Relaxed point defects in YTiNbO6 (P21/c)

Each is one defect in a periodic cell, named by the atoms that it adds and removes. Nearby atoms may have rearranged, and its site needn't be the most stable one. Unless it was free, the lattice is the bulk crystal's, which may come from another functional.

One O vacancy (Nb16O95Ti16Y16), relaxed in r2SCAN:
143
Lattice="-0.1101 0 11.1436 -10.1942 0 -16.716 -0.2201 -14.6416 22.2872" pbc="T T T"
O -9.835 -1.291 -11.619
Y -9.018 -0.002 -9.834
O -7.884 -1.364 -7.988
Ti -9.329 -2.425 -7.315
Y -6.375 -0.018 -6.899
O -8.448 -3.793 -6.326
O -9.868 -1.297 -6.064
O -7.265 -1.29 -5.081
Ti -9.364 -4.926 -4.522
Y -9.009 -0.056 -4.283
Y -3.897 -0.001 -4.243
Nb -6.804 -2.509 -3.797
O -8.474 -3.558 -3.54
O -9.904 -6.057 -3.278
O -5.347 -1.366 -3.091
O -7.944 -1.372 -2.422
O -2.755 -1.36 -2.396
O -7.329 -6.081 -2.28
O -5.908 -3.526 -2.007
Ti -9.392 -2.409 -1.722
Ti -4.208 -2.4 -1.718
Y -9.095 -7.333 -1.471
Y -6.464 -0.013 -1.316
Y -1.251 -0.012 -1.291
Nb -6.845 -4.854 -1.017
O -8.501 -3.781 -0.745
O -4.75 -1.269 -0.477
O -10.191 -8.683 0.314
O -7.971 -5.98 0.371
O -7.362 -1.259 0.503
O -2.173 -1.251 0.517
O -5.936 -3.811 0.776
Nb -8.727 -9.808 1.012
Ti -9.417 -4.927 1.054
Ti -4.235 -4.918 1.058
Y -6.465 -7.331 1.463
Nb -6.872 -2.484 1.765
Nb -1.683 -2.476 1.781
O -9.656 -11.139 2.009
O -8.53 -3.558 2.039
O -3.34 -3.553 2.041
O -8.233 -8.588 2.274
O -9.959 -6.061 2.295
O -4.781 -6.055 2.297
O -5.398 -1.365 2.465
O -0.229 -1.311 2.496
O -2.821 -1.368 3.169
O -7.384 -6.091 3.289
O -5.967 -3.527 3.562
Ti -4.269 -2.422 3.841
Y -9.153 -7.338 4.102
Y -1.35 -0.026 4.283
Nb -6.9 -4.861 4.548
O -9.687 -10.862 4.804
O -3.376 -3.784 4.827
O -4.798 -1.283 5.082
O -7.654 -8.691 5.196
O -5.428 -5.98 5.253
O -10.241 -8.689 5.888
O -5.071 -8.689 5.887
O -8.026 -5.981 5.941
O -2.84 -5.974 5.943
O -2.238 -1.251 6.087
O -7.125 -10.888 6.296
O -5.985 -3.829 6.348
O -0.813 -3.811 6.35
Nb -8.769 -9.814 6.589
Ti -4.286 -4.926 6.627
Y -6.524 -7.326 7.04
Nb -1.748 -2.488 7.346
O -9.706 -11.151 7.601
O -3.404 -3.554 7.614
O -8.292 -8.583 7.848
O -4.832 -6.058 7.867
O -7.714 -13.304 7.972
O -0.277 -1.363 8.044
O -5.716 -8.593 8.839
O -2.261 -6.078 8.866
O -7.128 -11.093 9.056
O -0.841 -3.527 9.131
Nb -8.816 -12.13 9.374
Y -4.03 -7.334 9.676
Ti -6.257 -9.744 10.074
Nb -1.781 -4.849 10.127
O -9.799 -10.863 10.373
O -4.558 -10.848 10.366
O -3.436 -3.779 10.402
O -8.41 -13.47 10.566
O -7.713 -8.698 10.759
O -2.525 -8.666 10.765
O -5.486 -5.972 10.83
O -0.308 -5.972 10.827
O -5.121 -8.686 11.451
O -2.9 -5.97 11.521
O -5.756 -13.384 11.625
O -7.186 -10.897 11.863
O -0.866 -3.803 11.924
Nb -3.644 -9.808 12.163
Y -1.403 -7.327 12.609
Ti -6.286 -12.24 12.864
O -4.575 -11.15 13.148
O -3.173 -8.567 13.421
O -7.73 -13.296 13.541
O -5.124 -13.308 14.232
O -10.333 -13.293 14.251
O -5.772 -8.604 14.417
O -0.594 -8.596 14.418
O -2.313 -6.077 14.435
O -7.195 -11.106 14.661
O -2.053 -11.073 14.658
O -0.89 -3.513 14.703
Nb -8.853 -12.173 14.944
Nb -3.676 -12.176 14.958
Y -4.079 -7.334 15.244
Ti -6.313 -9.74 15.659
Ti -1.154 -9.726 15.657
Nb -1.828 -4.849 15.695
O -4.618 -10.851 15.945
O -8.366 -13.42 16.187
O -3.212 -13.4 16.236
O -2.585 -8.676 16.351
O -0.359 -5.97 16.396
O -5.816 -13.391 17.215
O -2.059 -10.88 17.461
Nb -3.717 -9.813 17.744
Y -1.461 -7.33 18.188
Ti -6.368 -12.253 18.457
Ti -1.17 -12.241 18.451
O -4.647 -11.14 18.728
O -3.224 -8.579 18.998
O -2.611 -13.299 19.141
O -5.211 -13.297 19.83
O -0.646 -8.605 19.993
O -2.082 -11.102 20.246
Nb -3.734 -12.178 20.526
Ti -1.197 -9.735 21.241
O -3.226 -13.385 21.809
O -0.628 -13.423 22.88
O -2.092 -10.835 23.029
Y -4.144 -14.632 23.618
Ti -1.189 -12.217 24.043
O -2.571 -13.338 24.794
O -0.748 -13.375 28.342
